Relaxed structures: GaP/GaAs on GaAs0.75P0.25(001)

Each layer is strained to the substrate's lattice, and an alloy is one quasirandom cell.

A superlattice of the two layers (As6Ga12P6), relaxed in r2SCAN:
24
Lattice="3.9577 0 0 0 3.9577 0 0 0 32.9492" pbc="T T T"
Ga 0 0 0.681
P 1.979 0 2.003
Ga 1.979 1.979 3.327
P 0 1.979 4.649
Ga 0 0 5.971
P 1.979 0 7.293
Ga 1.979 1.979 8.616
P 0 1.979 9.938
Ga 0 0 11.26
P 1.979 0 12.583
Ga 1.979 1.979 13.905
P 0 1.979 15.23
Ga 0 0 16.553
As 1.979 0 17.976
Ga 1.979 1.979 19.398
As 0 1.979 20.822
Ga 0 0 22.246
As 1.979 0 23.67
Ga 1.979 1.979 25.094
As 0 1.979 26.517
Ga 0 0 27.94
As 1.979 0 29.363
Ga 1.979 1.979 30.786
As 0 1.979 32.206
